Relaxed surfaces of Co2Se3 (Pbcn)

Miller indices refer to the conventional cell with roughly a = 8.6 Å, b = 6.0 Å, c = 6.1 Å. A slab's termination, or an adsorbate's site, needn't be the most stable one. Unless it was free, the lattice is the bulk crystal's, which may come from another functional.

A (100) slab (8 Co and 12 Se atoms), relaxed in RPBE:
20
Lattice="6.213 0 0 0 6.1495 0 0 0 21.0399" pbc="T T F"
Se 2.492 0.581 6.968
Se 5.599 5.569 6.968
Co 0.396 1.368 7.74
Co 3.503 4.781 7.74
Se 4.63 2.625 8.069
Se 1.524 3.524 8.069
Co 2.766 1.494 9.175
Co 5.872 4.656 9.175
Se 0.586 0.611 9.882
Se 3.693 5.538 9.882
Se 3.693 2.464 11.157
Se 0.586 3.686 11.157
Co 5.872 1.581 11.865
Co 2.766 4.568 11.865
Se 1.524 0.449 12.97
Se 4.63 5.7 12.97
Co 3.503 1.706 13.3
Co 0.396 4.443 13.3
Se 5.599 2.494 14.072
Se 2.492 3.655 14.072

A (100) slab with O added as an adsorbate (8 Co, 1 O and 12 Se atoms), relaxed in RPBE with the first 10 atoms held:
21
Lattice="0 6.1495 0 -6.213 0 0 0 0 21.0399" pbc="T T F"
Se -3.721 0.581 5.718
Se -0.614 5.569 5.718
Co -5.817 1.368 6.49
Co -2.71 4.781 6.49
Se -1.583 2.625 6.819
Se -4.689 3.524 6.819
Co -3.447 1.494 7.925
Co -0.341 4.656 7.925
Se -5.627 0.611 8.632
Se -2.52 5.538 8.632
Se -2.526 2.493 9.92
Se -5.642 3.697 9.936
Co -0.382 1.577 10.634
Co -3.465 4.575 10.658
Se -4.621 0.425 11.54
Se -1.532 5.754 11.669
Co -2.57 1.734 12.109
Co -5.802 4.533 12.082
Se -0.494 2.527 12.811
Se -3.788 4.105 13.128
O -3.572 2.378 13.554

A (100) slab with O added as an adsorbate (8 Co, 1 O and 12 Se atoms), relaxed in RPBE with the first 10 atoms held:
21
Lattice="0 6.1495 0 -6.213 0 0 0 0 21.0399" pbc="T T F"
Se -3.721 0.581 5.718
Se -0.614 5.569 5.718
Co -5.817 1.368 6.49
Co -2.71 4.781 6.49
Se -1.583 2.625 6.819
Se -4.689 3.524 6.819
Co -3.447 1.494 7.925
Co -0.341 4.656 7.925
Se -5.627 0.611 8.632
Se -2.52 5.538 8.632
Se -2.54 2.468 9.922
Se -5.654 3.679 9.926
Co -0.393 1.58 10.649
Co -3.454 4.576 10.622
Se -4.694 0.449 11.668
Se -1.586 5.72 11.722
Co -2.755 1.692 12.064
Co -5.793 4.472 12.073
Se -0.709 2.605 12.847
Se -3.748 3.667 12.838
O -0.115 1.79 14.18

A (100) slab with O2H added as an adsorbate (8 Co, 1 H, 2 O and 12 Se atoms), relaxed in RPBE with the first 10 atoms held:
23
Lattice="0 6.1495 0 -6.213 0 0 0 0 21.0399" pbc="T T F"
Se -3.721 0.581 5.718
Se -0.614 5.569 5.718
Co -5.817 1.368 6.49
Co -2.71 4.781 6.49
Se -1.583 2.625 6.819
Se -4.689 3.524 6.819
Co -3.447 1.494 7.925
Co -0.341 4.656 7.925
Se -5.627 0.611 8.632
Se -2.52 5.538 8.632
Se -5.634 3.672 9.875
Se -2.572 2.396 10.085
Co -0.297 1.593 10.59
Co -3.481 4.584 10.619
Se -1.538 5.738 11.613
Se -4.712 0.384 11.656
Co -5.839 4.408 12.019
Co -2.83 1.589 12.45
Se -0.576 2.448 12.821
Se -3.738 3.71 12.821
O -2.768 1.032 14.223
H -4.506 1.163 14.999
O -3.676 1.664 15.147

A (100) slab (8 Co and 12 Se atoms), relaxed in RPBE with the first 10 atoms held:
20
Lattice="0 6.1495 0 -6.213 0 0 0 0 21.0399" pbc="T T F"
Se -3.721 0.581 5.718
Se -0.614 5.569 5.718
Co -5.817 1.368 6.49
Co -2.71 4.781 6.49
Se -1.583 2.625 6.819
Se -4.689 3.524 6.819
Co -3.447 1.494 7.925
Co -0.341 4.656 7.925
Se -5.627 0.611 8.632
Se -2.52 5.538 8.632
Se -2.52 2.463 9.907
Se -5.625 3.686 9.907
Co -0.341 1.581 10.617
Co -3.447 4.567 10.617
Se -4.69 0.449 11.719
Se -1.583 5.699 11.72
Co -2.71 1.704 12.05
Co -5.818 4.442 12.051
Se -0.613 2.493 12.822
Se -3.721 3.654 12.822
